Relaxed point defects in GeS (Pnma)

Each is one defect in a periodic cell, named by the atoms that it adds and removes. Nearby atoms may have rearranged, and its site needn't be the most stable one. Unless it was free, the lattice is the bulk crystal's, which may come from another functional.

Br in place of one S atom (BrGe24S23, charge +1), relaxed in r2SCAN+rVV10:
48
Lattice="0 -3.6045 -8.8481 0 -10.8135 0 -10.5729 0 -4.4241" pbc="T T T"
Ge -9.325 -6.314 -12.709
S -8.971 -11.701 -11.144
S -8.978 -8.111 -11.141
S -8.995 -4.488 -11.149
Ge -6.616 -11.526 -10.692
Ge -6.655 -4.626 -10.688
Ge -6.627 -8.072 -10.53
Ge -1.262 -8.175 -9.355
S -6.922 -9.889 -8.967
S -6.95 -6.274 -8.964
Br -6.942 -2.681 -8.94
S -3.614 -11.749 -8.814
S -3.614 -8.135 -8.802
S -3.569 -4.545 -8.82
Ge -9.258 -9.91 -8.288
Ge -9.27 -6.293 -8.269
Ge -9.826 -2.706 -7.945
Ge -3.977 -9.953 -7.239
Ge -3.947 -6.332 -7.228
Ge -3.927 -2.749 -7.238
S -8.865 -8.1 -6.723
S -8.962 -11.663 -6.63
S -1.629 -9.932 -6.568
S -1.609 -6.335 -6.567
S -8.949 -4.534 -6.613
S -1.607 -2.717 -6.581
Ge -6.591 -11.695 -6.017
Ge -6.529 -8.081 -6.032
Ge -6.56 -4.466 -5.985
Ge -1.296 -11.717 -5.01
Ge -1.273 -8.134 -4.971
Ge -1.295 -4.529 -5.009
S -6.919 -9.887 -4.452
S -3.615 -11.762 -4.362
S -3.616 -8.147 -4.361
S -6.904 -6.293 -4.427
S -3.618 -4.533 -4.379
S -6.945 -2.664 -4.409
Ge -9.288 -9.896 -3.916
Ge -9.297 -6.3 -3.894
Ge -3.943 -9.954 -2.764
Ge -3.946 -6.348 -2.785
Ge -3.903 -2.752 -2.803
S -1.598 -9.92 -2.155
S -1.612 -6.317 -2.147
S -1.509 -2.728 -2.117
Ge -1.275 -8.115 -0.569
Ge -1.225 -0.856 -0.532

Br in place of one S atom (BrGe24S23, charge -1), relaxed in r2SCAN+rVV10:
48
Lattice="0 -3.6045 -8.8481 0 -10.8135 0 -10.5729 0 -4.4241" pbc="T T T"
S -8.891 -8.06 -11.184
S -8.839 -4.602 -11.211
S -8.839 -11.667 -11.101
Ge -6.509 -5.181 -10.949
Ge -6.566 -7.766 -10.647
Ge -6.55 -11.414 -10.379
Ge -1.221 -8.201 -9.352
Br -7 -2.671 -8.874
S -3.626 -11.765 -8.816
S -3.591 -8.146 -8.8
S -3.564 -4.573 -8.821
S -6.901 -6.301 -8.705
S -6.944 -9.902 -8.62
Ge -9.286 -9.902 -8.278
Ge -9.234 -6.318 -8.305
Ge -9.787 -2.701 -7.988
Ge -3.991 -9.959 -7.241
Ge -3.963 -6.354 -7.225
Ge -3.947 -2.774 -7.235
S -9.03 -8.096 -6.67
S -9.117 -11.635 -6.598
S -1.643 -9.943 -6.559
S -1.604 -6.351 -6.558
S -9.04 -4.554 -6.637
S -1.609 -2.722 -6.578
Ge -6.71 -11.613 -6.344
Ge -6.649 -8.068 -6.183
Ge -6.641 -4.479 -6.171
Ge -1.303 -11.718 -4.993
Ge -1.274 -4.546 -5.013
Ge -1.301 -8.141 -4.941
S -7 -2.631 -4.672
S -6.861 -9.91 -4.558
S -6.878 -6.269 -4.531
S -3.64 -8.159 -4.371
S -3.596 -4.543 -4.382
S -3.623 -11.785 -4.343
Ge -9.305 -2.733 -3.954
Ge -9.126 -9.924 -3.858
Ge -9.186 -6.306 -3.866
Ge -4.07 -9.987 -2.753
Ge -3.992 -6.361 -2.784
Ge -3.85 -2.776 -2.777
S -1.664 -9.934 -2.13
S -1.623 -6.339 -2.147
S -1.461 -2.742 -2.12
Ge -1.266 -8.132 -0.565
Ge -1.208 -0.859 -0.525

Br in place of one S atom (BrGe24S23, atomic moments summing to 0.5 μB), relaxed in r2SCAN+rVV10:
48
Lattice="0 -3.6045 -8.8481 0 -10.8135 0 -10.5729 0 -4.4241" pbc="T T T"
S -8.934 -4.512 -11.164
S -8.926 -11.693 -11.143
S -8.938 -8.111 -11.147
Ge -6.58 -11.508 -10.668
Ge -6.595 -4.693 -10.73
Ge -6.599 -8.085 -10.51
Ge -1.256 -8.176 -9.363
Ge -1.236 -4.479 -9.361
S -6.917 -9.892 -8.902
S -6.941 -6.284 -8.93
Br -6.953 -2.684 -8.897
S -3.617 -11.757 -8.827
S -3.618 -8.146 -8.822
S -3.588 -4.556 -8.818
Ge -9.264 -9.924 -8.283
Ge -9.269 -6.302 -8.29
Ge -9.811 -2.714 -7.949
Ge -3.983 -9.96 -7.245
Ge -3.963 -6.35 -7.226
Ge -3.941 -2.752 -7.228
S -8.908 -8.097 -6.723
S -8.999 -11.654 -6.608
S -1.63 -9.942 -6.568
S -1.614 -6.344 -6.567
S -8.978 -4.545 -6.621
S -1.606 -2.726 -6.58
Ge -6.619 -11.708 -6.1
Ge -6.564 -8.087 -6.095
Ge -6.586 -4.488 -6.091
Ge -1.299 -11.725 -5.001
Ge -1.273 -8.14 -4.973
Ge -1.296 -4.533 -5.003
S -6.896 -9.898 -4.481
S -6.876 -6.298 -4.464
S -6.919 -2.684 -4.468
S -3.622 -11.768 -4.362
S -3.614 -8.155 -4.368
S -3.624 -4.541 -4.393
Ge -9.238 -9.906 -3.906
Ge -9.243 -6.309 -3.897
Ge -9.275 -2.724 -3.886
Ge -3.961 -9.955 -2.756
Ge -3.95 -6.353 -2.787
Ge -3.928 -2.762 -2.796
S -1.602 -9.936 -2.135
S -1.608 -6.33 -2.149
S -1.511 -2.73 -2.123
Ge -1.273 -8.124 -0.56

Br in place of one S atom (BrGe24S23, charge +1), relaxed in HSE06:
48
Lattice="0 -3.6045 -8.8481 0 -10.8135 0 -10.5729 0 -4.4241" pbc="T T T"
Ge -9.31 -6.319 -12.711
S -8.979 -4.5 -11.152
S -8.958 -11.694 -11.146
S -8.964 -8.109 -11.14
Ge -6.614 -11.523 -10.679
Ge -6.647 -4.631 -10.68
Ge -6.627 -8.071 -10.525
Ge -1.263 -8.174 -9.358
S -6.934 -9.883 -8.962
S -6.962 -6.275 -8.958
Br -6.946 -2.68 -8.949
S -3.606 -11.752 -8.812
S -3.604 -8.134 -8.806
S -3.559 -4.55 -8.82
Ge -9.264 -9.906 -8.29
Ge -9.276 -6.302 -8.269
Ge -9.817 -2.707 -7.924
Ge -3.969 -9.953 -7.245
Ge -3.943 -6.335 -7.23
Ge -3.926 -2.754 -7.241
S -8.867 -8.105 -6.72
S -8.97 -11.651 -6.628
S -1.633 -9.93 -6.568
S -1.614 -6.329 -6.566
S -8.961 -4.55 -6.612
S -1.612 -2.718 -6.586
Ge -6.609 -11.692 -6.019
Ge -6.543 -8.078 -6.035
Ge -6.586 -4.466 -5.985
Ge -1.305 -11.719 -5.015
Ge -1.281 -8.131 -4.973
Ge -1.303 -4.527 -5.011
S -6.924 -9.883 -4.457
S -3.608 -11.757 -4.366
S -3.61 -8.149 -4.362
S -6.91 -6.294 -4.434
S -3.613 -4.54 -4.383
S -6.947 -2.661 -4.416
Ge -9.27 -9.896 -3.9
Ge -9.281 -6.295 -3.89
Ge -3.941 -9.953 -2.766
Ge -3.941 -6.352 -2.787
Ge -3.885 -2.752 -2.813
S -1.606 -9.918 -2.153
S -1.619 -6.315 -2.144
S -1.504 -2.723 -2.117
Ge -1.28 -8.114 -0.569
Ge -1.231 -0.853 -0.531

Br in place of one S atom (BrGe24S23, atomic moments summing to 0.4 μB), relaxed in HSE06:
48
Lattice="0 -3.6045 -8.8481 0 -10.8135 0 -10.5729 0 -4.4241" pbc="T T T"
S -8.923 -4.526 -11.167
S -8.92 -11.688 -11.143
S -8.929 -8.105 -11.146
Ge -6.588 -11.504 -10.66
Ge -6.595 -4.705 -10.721
Ge -6.6 -8.078 -10.516
Ge -1.253 -8.176 -9.369
S -6.927 -9.882 -8.9
S -6.951 -6.291 -8.92
Br -6.959 -2.679 -8.895
S -3.606 -11.756 -8.824
S -3.603 -8.141 -8.823
S -3.573 -4.561 -8.819
Ge -9.262 -9.921 -8.282
Ge -9.272 -6.302 -8.285
Ge -9.797 -2.713 -7.932
Ge -3.975 -9.955 -7.246
Ge -3.958 -6.351 -7.223
Ge -3.94 -2.754 -7.232
S -8.908 -8.099 -6.72
S -9.004 -11.646 -6.604
S -1.635 -9.941 -6.568
S -1.617 -6.341 -6.57
S -8.985 -4.555 -6.614
S -1.611 -2.729 -6.584
Ge -6.634 -11.706 -6.108
Ge -6.576 -8.088 -6.093
Ge -6.604 -4.489 -6.092
Ge -1.313 -11.729 -5.007
Ge -1.282 -8.137 -4.978
Ge -1.304 -4.532 -5.009
S -6.901 -9.899 -4.482
S -6.883 -6.302 -4.466
S -6.923 -2.681 -4.48
S -3.621 -11.764 -4.362
S -3.611 -8.155 -4.367
S -3.618 -4.544 -4.393
Ge -9.223 -9.909 -3.891
Ge -9.233 -6.303 -3.89
Ge -9.265 -2.726 -3.889
Ge -3.959 -9.955 -2.756
Ge -3.946 -6.353 -2.789
Ge -3.916 -2.763 -2.801
S -1.609 -9.936 -2.137
S -1.614 -6.329 -2.15
S -1.505 -2.732 -2.128
Ge -1.274 -8.125 -0.564
Ge -1.234 -0.877 -0.521

Br in place of one S atom (BrGe24S23, charge -1), relaxed in HSE06:
48
Lattice="0 -3.6045 -8.8481 0 -10.8135 0 -10.5729 0 -4.4241" pbc="T T T"
S -8.882 -8.046 -11.191
S -8.844 -4.614 -11.219
S -8.838 -11.668 -11.106
Ge -6.52 -5.172 -10.953
Ge -6.563 -7.745 -10.66
Ge -6.569 -11.419 -10.353
Br -7.005 -2.666 -8.864
S -3.615 -11.759 -8.809
S -3.574 -8.145 -8.801
S -3.549 -4.582 -8.821
S -6.888 -6.302 -8.702
S -6.942 -9.9 -8.611
Ge -9.266 -9.91 -8.273
Ge -9.209 -6.324 -8.301
Ge -9.763 -2.698 -7.969
Ge -3.989 -9.954 -7.24
Ge -3.961 -6.359 -7.224
Ge -3.938 -2.777 -7.243
S -9.028 -8.105 -6.671
S -9.129 -11.633 -6.587
S -1.649 -9.936 -6.559
S -1.611 -6.35 -6.555
S -9.044 -4.563 -6.633
S -1.613 -2.725 -6.575
Ge -6.731 -11.624 -6.348
Ge -6.662 -8.064 -6.182
Ge -6.655 -4.48 -6.174
Ge -1.309 -11.716 -5
Ge -1.281 -4.547 -5.01
Ge -1.304 -8.139 -4.937
S -7.019 -2.632 -4.677
S -6.873 -9.915 -4.574
S -6.887 -6.269 -4.537
S -3.636 -8.157 -4.373
S -3.591 -4.554 -4.384
S -3.612 -11.783 -4.34
Ge -9.317 -2.73 -3.957
Ge -9.182 -6.299 -3.859
Ge -9.122 -9.931 -3.85
Ge -4.068 -9.981 -2.759
Ge -3.99 -6.367 -2.782
Ge -3.828 -2.78 -2.792
S -1.677 -9.932 -2.134
S -1.631 -6.34 -2.146
S -1.459 -2.736 -2.119
Ge -1.269 -8.134 -0.57
Ge -1.219 -4.598 -0.512
Ge -1.207 -0.85 -0.527

Cl in place of one S atom (ClGe24S23, charge +1), relaxed in r2SCAN+rVV10:
48
Lattice="0 -3.6045 -8.8481 0 -10.8135 0 -10.5729 0 -4.4241" pbc="T T T"
Ge -9.296 -6.307 -12.696
S -8.95 -11.707 -11.145
S -8.948 -8.115 -11.137
S -8.972 -4.475 -11.136
Ge -6.602 -11.583 -10.633
Ge -6.643 -4.571 -10.623
Ge -6.608 -8.069 -10.504
Ge -1.261 -8.183 -9.345
Cl -6.966 -2.682 -9.013
S -6.92 -9.906 -8.948
S -6.955 -6.255 -8.938
S -3.635 -11.755 -8.815
S -3.617 -8.131 -8.801
S -3.581 -4.548 -8.82
Ge -9.261 -9.911 -8.282
Ge -9.283 -6.299 -8.264
Ge -9.873 -2.704 -7.944
Ge -3.987 -9.952 -7.243
Ge -3.952 -6.334 -7.224
Ge -3.94 -2.753 -7.236
S -8.871 -8.1 -6.713
S -8.958 -11.677 -6.646
S -1.638 -9.934 -6.571
S -1.609 -6.335 -6.57
S -8.971 -4.524 -6.627
S -1.613 -2.714 -6.59
Ge -6.589 -11.708 -6.043
Ge -6.524 -8.08 -6.048
Ge -6.581 -4.448 -6.025
Ge -1.3 -11.716 -5.014
Ge -1.279 -8.137 -4.973
Ge -1.291 -4.527 -5.02
S -6.907 -9.896 -4.475
S -3.615 -11.76 -4.368
S -3.619 -8.146 -4.359
S -6.875 -6.279 -4.448
S -3.61 -4.536 -4.381
S -6.931 -2.664 -4.419
Ge -9.268 -9.895 -3.918
Ge -9.256 -6.303 -3.896
Ge -3.95 -9.954 -2.764
Ge -3.954 -6.347 -2.785
Ge -3.905 -2.752 -2.813
S -1.605 -9.919 -2.151
S -1.618 -6.319 -2.142
S -1.508 -2.727 -2.11
Ge -1.293 -8.116 -0.56
Ge -1.236 -0.852 -0.525

Cl in place of one S atom (ClGe24S23, charge -1), relaxed in r2SCAN+rVV10:
48
Lattice="0 -3.6045 -8.8481 0 -10.8135 0 -10.5729 0 -4.4241" pbc="T T T"
Ge -9.162 -6.287 -12.678
S -8.839 -11.61 -11.211
S -8.863 -8.167 -11.193
S -8.86 -4.466 -11.074
Ge -6.497 -11.106 -10.826
Ge -6.55 -8.54 -10.726
Ge -6.588 -4.558 -10.32
S -3.595 -11.74 -8.791
S -3.574 -8.138 -8.827
S -3.583 -4.546 -8.805
Cl -7.007 -2.707 -8.839
S -6.866 -9.903 -8.688
S -6.982 -6.195 -8.676
Ge -9.211 -9.921 -8.329
Ge -9.283 -6.26 -8.274
Ge -9.891 -2.662 -7.978
Ge -3.989 -9.932 -7.247
Ge -3.949 -6.356 -7.23
Ge -3.955 -2.737 -7.212
S -9.013 -8.114 -6.716
S -9.052 -11.65 -6.626
S -1.619 -9.922 -6.566
S -1.596 -6.332 -6.56
S -9.127 -4.458 -6.589
S -1.619 -2.703 -6.576
Ge -6.651 -8.089 -6.26
Ge -6.711 -4.443 -6.334
Ge -6.662 -11.709 -6.138
Ge -1.344 -11.693 -4.983
Ge -1.254 -8.141 -4.965
Ge -1.282 -4.513 -5.011
S -6.953 -6.248 -4.728
S -6.874 -9.882 -4.558
S -6.903 -2.677 -4.513
S -3.667 -11.753 -4.386
S -3.598 -8.129 -4.359
S -3.598 -4.542 -4.363
Ge -9.282 -6.3 -3.981
Ge -9.15 -9.888 -3.859
Ge -4.063 -9.919 -2.758
Ge -3.856 -6.351 -2.762
Ge -4.007 -2.747 -2.802
S -1.66 -9.916 -2.139
S -1.525 -6.321 -2.132
S -1.535 -2.694 -2.131
Ge -1.249 -8.138 -0.541
Ge -1.197 -4.536 -0.512
Ge -1.226 -0.839 -0.534

Cl in place of one S atom (ClGe24S23, atomic moments summing to 0.5 μB), relaxed in r2SCAN+rVV10:
48
Lattice="0 -3.6045 -8.8481 0 -10.8135 0 -10.5729 0 -4.4241" pbc="T T T"
Ge -9.274 -6.308 -12.708
S -8.943 -11.694 -11.138
S -8.939 -8.102 -11.131
S -8.944 -4.484 -11.138
Ge -6.595 -11.56 -10.652
Ge -6.61 -4.594 -10.651
Ge -6.601 -8.078 -10.496
Ge -1.255 -8.173 -9.354
Ge -1.241 -4.466 -9.359
Cl -6.976 -2.682 -8.966
S -6.915 -9.907 -8.905
S -6.949 -6.26 -8.922
S -3.633 -11.751 -8.825
S -3.617 -8.134 -8.819
S -3.598 -4.543 -8.822
Ge -9.255 -9.919 -8.274
Ge -9.273 -6.295 -8.27
Ge -9.862 -2.709 -7.95
Ge -3.99 -9.949 -7.242
Ge -3.965 -6.335 -7.226
Ge -3.961 -2.742 -7.224
S -8.89 -8.09 -6.706
S -8.981 -11.666 -6.625
S -1.637 -9.934 -6.571
S -1.618 -6.337 -6.572
S -8.974 -4.522 -6.632
S -1.619 -2.721 -6.586
Ge -6.61 -11.715 -6.09
Ge -6.547 -8.073 -6.07
Ge -6.584 -4.461 -6.081
Ge -1.3 -11.721 -5.008
Ge -1.28 -8.133 -4.971
Ge -1.298 -4.524 -5.009
S -6.895 -9.9 -4.476
S -3.624 -11.761 -4.367
S -3.62 -8.142 -4.363
S -6.857 -6.281 -4.434
S -3.624 -4.529 -4.389
S -6.92 -2.677 -4.447
Ge -9.247 -9.9 -3.907
Ge -9.232 -6.297 -3.888
Ge -3.962 -9.949 -2.755
Ge -3.958 -6.338 -2.78
Ge -3.934 -2.748 -2.795
S -1.603 -9.931 -2.136
S -1.614 -6.325 -2.141
S -1.51 -2.722 -2.122
Ge -1.288 -8.121 -0.553

Cl in place of one S atom (ClGe24S23, charge +1), relaxed in HSE06:
48
Lattice="0 -3.6045 -8.8481 0 -10.8135 0 -10.5729 0 -4.4241" pbc="T T T"
Ge -9.285 -6.314 -12.699
S -8.942 -11.703 -11.146
S -8.937 -8.11 -11.131
S -8.962 -4.488 -11.14
Ge -6.605 -11.573 -10.623
Ge -6.642 -4.577 -10.621
Ge -6.605 -8.067 -10.506
Ge -1.261 -8.18 -9.352
Cl -6.962 -2.682 -9.028
S -6.929 -9.894 -8.942
S -6.964 -6.26 -8.934
S -3.624 -11.751 -8.818
S -3.606 -8.136 -8.805
S -3.57 -4.547 -8.823
Ge -9.264 -9.91 -8.287
Ge -9.283 -6.301 -8.265
Ge -9.859 -2.708 -7.928
Ge -3.982 -9.954 -7.242
Ge -3.944 -6.335 -7.231
Ge -3.935 -2.751 -7.241
S -8.868 -8.104 -6.716
S -8.968 -11.665 -6.644
S -1.641 -9.926 -6.575
S -1.614 -6.332 -6.57
S -8.981 -4.541 -6.617
S -1.618 -2.719 -6.588
Ge -6.539 -8.075 -6.051
Ge -6.612 -11.701 -6.033
Ge -6.605 -4.458 -6.013
Ge -1.314 -11.714 -5.024
Ge -1.286 -8.131 -4.972
Ge -1.301 -4.529 -5.018
S -6.911 -9.884 -4.476
S -3.613 -11.761 -4.369
S -3.615 -8.146 -4.362
S -6.882 -6.29 -4.446
S -3.609 -4.537 -4.384
S -6.935 -2.664 -4.423
Ge -9.252 -9.899 -3.904
Ge -9.245 -6.296 -3.885
Ge -3.944 -9.953 -2.771
Ge -3.946 -6.349 -2.791
Ge -3.892 -2.753 -2.816
S -1.611 -9.921 -2.15
S -1.627 -6.319 -2.137
S -1.504 -2.722 -2.115
Ge -1.291 -8.119 -0.561
Ge -1.235 -0.85 -0.524

Cl in place of one S atom (ClGe24S23, atomic moments summing to 0.4 μB), relaxed in HSE06:
48
Lattice="0 -3.6045 -8.8481 0 -10.8135 0 -10.5729 0 -4.4241" pbc="T T T"
Ge -9.262 -6.315 -12.711
S -8.937 -11.687 -11.139
S -8.926 -8.1 -11.129
S -8.93 -4.5 -11.144
Ge -6.602 -11.553 -10.642
Ge -6.608 -4.602 -10.643
Ge -6.597 -8.075 -10.502
Ge -1.254 -8.172 -9.359
Ge -1.242 -4.466 -9.365
Cl -6.98 -2.682 -8.964
S -6.923 -9.895 -8.902
S -6.955 -6.267 -8.913
S -3.622 -11.75 -8.824
S -3.606 -8.129 -8.821
S -3.587 -4.551 -8.825
Ge -9.252 -9.917 -8.274
Ge -9.274 -6.297 -8.273
Ge -9.844 -2.709 -7.933
Ge -3.981 -9.946 -7.246
Ge -3.961 -6.336 -7.223
Ge -3.954 -2.747 -7.23
S -8.892 -8.091 -6.708
S -8.991 -11.656 -6.618
S -1.641 -9.931 -6.57
S -1.622 -6.332 -6.572
S -8.987 -4.538 -6.623
S -1.622 -2.721 -6.585
Ge -6.627 -11.708 -6.096
Ge -6.561 -8.074 -6.072
Ge -6.61 -4.466 -6.077
Ge -1.314 -11.721 -5.011
Ge -1.29 -8.129 -4.975
Ge -1.309 -4.523 -5.012
S -6.9 -9.895 -4.477
S -6.924 -2.67 -4.458
S -3.624 -11.758 -4.368
S -3.617 -8.145 -4.363
S -6.861 -6.291 -4.437
S -3.622 -4.534 -4.389
Ge -9.23 -9.903 -3.89
Ge -9.219 -6.292 -3.882
Ge -3.96 -9.949 -2.757
Ge -3.955 -6.341 -2.782
Ge -3.92 -2.749 -2.802
S -1.61 -9.926 -2.137
S -1.622 -6.322 -2.141
S -1.505 -2.723 -2.126
Ge -1.287 -8.12 -0.556

Cl in place of one S atom (ClGe24S23, charge -1), relaxed in HSE06:
48
Lattice="0 -3.6045 -8.8481 0 -10.8135 0 -10.5729 0 -4.4241" pbc="T T T"
Ge -9.161 -6.293 -12.675
S -8.844 -11.599 -11.23
S -8.858 -8.179 -11.198
S -8.855 -4.472 -11.081
Ge -6.509 -11.117 -10.82
Ge -6.546 -8.543 -10.746
Ge -6.603 -4.569 -10.303
S -3.582 -11.735 -8.796
S -3.569 -8.141 -8.833
S -3.573 -4.549 -8.812
Cl -7.011 -2.726 -8.833
S -6.851 -9.893 -8.693
S -6.974 -6.196 -8.661
Ge -9.188 -9.919 -8.326
Ge -9.265 -6.247 -8.271
Ge -9.871 -2.668 -7.948
Ge -3.986 -9.934 -7.252
Ge -3.94 -6.358 -7.24
Ge -3.946 -2.736 -7.227
S -9.002 -8.107 -6.723
S -9.053 -11.644 -6.624
S -1.633 -9.918 -6.558
S -9.139 -4.468 -6.574
S -1.626 -2.705 -6.57
S -1.607 -6.326 -6.549
Ge -6.653 -8.081 -6.265
Ge -6.734 -4.451 -6.326
Ge -6.676 -11.701 -6.13
Ge -1.356 -11.696 -4.982
Ge -1.26 -8.136 -4.957
Ge -1.286 -4.51 -5.003
S -6.971 -6.252 -4.723
S -6.88 -9.862 -4.571
S -6.907 -2.679 -4.519
S -3.67 -11.742 -4.39
S -3.598 -8.138 -4.36
S -3.595 -4.546 -4.369
Ge -9.295 -6.296 -3.984
Ge -9.145 -9.887 -3.857
Ge -4.061 -9.923 -2.76
Ge -3.843 -6.357 -2.773
Ge -3.991 -2.746 -2.817
S -1.67 -9.913 -2.139
S -1.531 -6.321 -2.122
S -1.538 -2.692 -2.131
Ge -1.244 -8.142 -0.541
Ge -1.2 -4.528 -0.512
Ge -1.223 -0.839 -0.537

Rh in place of one Ge atom (Ge23RhS24, charge +1), loosely relaxed in r2SCAN+rVV10:
48
Lattice="0 -3.6045 -8.8481 0 -10.8135 0 -10.5729 0 -4.4241" pbc="T T T"
Ge -9.444 -6.273 -12.652
Ge -9.432 -9.938 -12.646
Rh -10.101 -13.497 -12.393
S -9.182 -11.736 -11.067
S -9.041 -8.1 -11.126
S -9.182 -4.483 -11.079
Ge -6.746 -11.758 -10.686
Ge -6.738 -4.41 -10.715
Ge -6.647 -8.082 -10.648
Ge -1.13 -8.103 -9.314
S -6.916 -9.934 -9.076
S -6.881 -6.234 -9.078
S -6.9 -2.691 -9.022
S -3.298 -11.757 -8.765
S -3.49 -8.121 -8.785
S -3.278 -4.49 -8.774
Ge -9.231 -9.9 -8.465
Ge -9.197 -6.264 -8.456
Ge -9.214 -2.743 -8.429
Ge -3.768 -2.726 -7.258
Ge -3.892 -9.948 -7.228
Ge -3.884 -6.301 -7.238
S -8.987 -11.738 -6.885
S -8.963 -8.077 -6.893
S -8.907 -4.513 -6.81
S -1.603 -9.878 -6.505
S -1.61 -6.317 -6.5
S -1.462 -2.708 -6.531
Ge -6.659 -4.488 -6.024
Ge -6.86 -11.562 -5.898
Ge -6.84 -8.239 -5.879
Ge -1.184 -11.652 -4.921
Ge -1.294 -8.098 -4.898
Ge -1.146 -4.567 -4.886
S -7.13 -6.298 -4.451
S -7.145 -2.678 -4.462
S -3.545 -11.775 -4.366
S -7.829 -9.905 -4.442
S -3.635 -8.115 -4.321
S -3.499 -4.516 -4.221
Ge -3.903 -9.97 -2.778
Ge -3.851 -6.352 -2.658
Ge -3.81 -2.688 -2.671
S -1.504 -9.915 -2.264
S -1.448 -6.374 -2.013
S -1.408 -2.639 -2.042
Ge -1.013 -8.282 -0.609
Ge -0.972 -0.741 -0.628

Rh in place of one Ge atom (Ge23RhS24, charge +3), loosely relaxed in r2SCAN+rVV10:
48
Lattice="0 -3.6045 -8.8481 0 -10.8135 0 -10.5729 0 -4.4241" pbc="T T T"
S -9.012 -11.9 -11.593
S -9.044 -4.345 -11.556
S -8.983 -8.107 -11.304
Ge -6.825 -11.782 -10.618
Ge -6.715 -8.13 -10.596
Ge -6.761 -4.471 -10.57
Ge -1.292 -11.751 -9.361
Ge -1.302 -8.107 -9.3
Ge -1.362 -4.426 -9.321
S -7.149 -9.988 -9.085
S -7.062 -6.3 -9.023
S -7.2 -2.685 -8.985
S -3.663 -11.731 -8.77
S -3.683 -8.103 -8.772
S -3.727 -4.487 -8.783
Ge -9.312 -6.341 -8.172
Ge -9.358 -9.951 -8.13
Ge -9.446 -2.73 -8.101
Ge -4.055 -9.924 -7.259
Ge -4.021 -6.3 -7.2
Ge -4.086 -2.698 -7.228
S -8.809 -4.539 -6.681
S -1.775 -9.922 -6.539
S -8.8 -8.302 -6.472
S -1.688 -6.282 -6.546
S -1.803 -2.681 -6.52
S -8.766 -11.548 -6.421
Ge -6.407 -4.451 -6.056
Ge -6.323 -11.711 -6.039
Ge -6.313 -8.052 -6.049
Ge -1.39 -11.699 -4.967
Ge -1.362 -8.116 -4.972
Ge -1.296 -4.468 -5.017
Rh -8.929 -9.931 -4.456
S -6.69 -9.88 -4.499
S -6.79 -6.249 -4.499
S -6.794 -2.677 -4.495
S -3.662 -11.735 -4.276
S -3.664 -8.127 -4.306
S -3.543 -4.535 -4.252
Ge -9.195 -6.282 -4.099
Ge -9.223 -2.708 -4.085
Ge -4.017 -9.928 -2.69
Ge -3.96 -6.343 -2.689
Ge -3.967 -2.745 -2.683
S -1.676 -9.901 -2.111
S -1.609 -6.325 -2.049
S -1.631 -2.661 -2.014

Rh in place of one Ge atom (Ge23RhS24, charge -1), loosely relaxed in r2SCAN+rVV10:
48
Lattice="0 -3.6045 -8.8481 0 -10.8135 0 -10.5729 0 -4.4241" pbc="T T T"
Ge -9.342 -9.916 -12.653
Ge -9.356 -6.297 -12.573
Rh -10.165 -13.563 -12.338
S -9.172 -11.703 -11.064
S -8.938 -8.157 -11.095
S -9.017 -4.66 -10.911
Ge -6.78 -11.767 -10.681
Ge -6.678 -4.522 -10.603
Ge -6.546 -8.124 -10.525
S -6.889 -9.977 -9.013
S -6.902 -2.706 -9.022
S -6.787 -6.337 -8.907
S -3.245 -11.707 -8.805
S -3.532 -8.079 -8.768
S -3.317 -4.435 -8.728
Ge -9.237 -9.921 -8.452
Ge -9.162 -6.286 -8.528
Ge -9.228 -2.748 -8.466
Ge -3.878 -9.972 -7.268
Ge -3.808 -2.607 -7.278
Ge -3.859 -6.281 -7.186
S -8.988 -11.769 -6.894
S -8.938 -4.523 -6.858
S -8.988 -8.1 -6.847
S -1.594 -9.838 -6.475
S -1.498 -2.678 -6.524
S -1.581 -6.293 -6.443
Ge -6.668 -4.495 -6.088
Ge -6.865 -11.548 -5.877
Ge -6.867 -8.314 -5.869
Ge -1.234 -11.624 -4.905
Ge -1.325 -8.073 -4.843
Ge -1.28 -4.538 -4.797
S -7.043 -6.312 -4.495
S -7.067 -2.703 -4.483
S -3.593 -11.698 -4.359
S -7.894 -9.977 -4.381
S -3.625 -4.38 -4.355
S -3.679 -8.084 -4.327
Ge -3.88 -9.891 -2.722
Ge -3.894 -6.241 -2.733
Ge -3.847 -2.625 -2.704
S -1.518 -9.86 -2.273
S -1.593 -6.158 -2.287
S -1.453 -2.558 -2.04
Ge -1.2 -4.514 -0.615
Ge -1.041 -0.615 -0.609
Ge -0.707 -8.272 -0.487

Rh in place of one Ge atom (Ge23RhS24, charge -3), loosely relaxed in r2SCAN+rVV10:
48
Lattice="0 -3.6045 -8.8481 0 -10.8135 0 -10.5729 0 -4.4241" pbc="T T T"
Ge -9.412 -9.833 -12.532
Ge -9.394 -6.33 -12.495
Rh -10.216 -13.544 -12.264
S -9.007 -11.556 -10.944
S -8.827 -8.075 -10.918
S -9.002 -4.599 -10.915
Ge -6.682 -11.659 -10.598
Ge -6.656 -4.435 -10.619
Ge -6.438 -8.053 -10.442
S -6.888 -2.654 -8.987
S -6.752 -9.891 -8.892
S -6.75 -6.219 -8.884
S -3.223 -11.746 -8.802
S -3.558 -8.12 -8.829
S -3.243 -4.51 -8.712
Ge -9.162 -9.868 -8.56
Ge -9.148 -6.248 -8.578
Ge -9.234 -2.689 -8.479
Ge -3.817 -9.992 -7.281
Ge -3.789 -2.695 -7.28
Ge -3.834 -6.289 -7.214
S -9.007 -11.702 -6.921
S -8.965 -8.053 -6.908
S -8.977 -4.472 -6.866
S -1.553 -9.87 -6.483
S -1.595 -6.366 -6.411
S -1.507 -2.695 -6.429
Ge -6.718 -4.462 -6.091
Ge -6.894 -11.498 -5.882
Ge -6.874 -8.247 -5.892
Ge -1.262 -11.669 -4.876
Ge -1.365 -8.118 -4.797
Ge -1.378 -4.57 -4.64
S -3.792 -4.504 -4.555
S -7.117 -6.258 -4.507
S -7.124 -2.662 -4.495
S -3.633 -11.683 -4.386
S -7.907 -9.896 -4.413
S -3.728 -8.204 -4.331
Ge -4.02 -6.306 -2.857
Ge -3.952 -2.732 -2.871
Ge -3.774 -9.964 -2.612
S -1.736 -6.273 -2.4
S -1.675 -2.776 -2.409
S -1.428 -9.905 -2.204
Ge -1.307 -4.523 -0.853
Ge -0.7 -8.338 -0.4
Ge -0.681 -0.697 -0.44
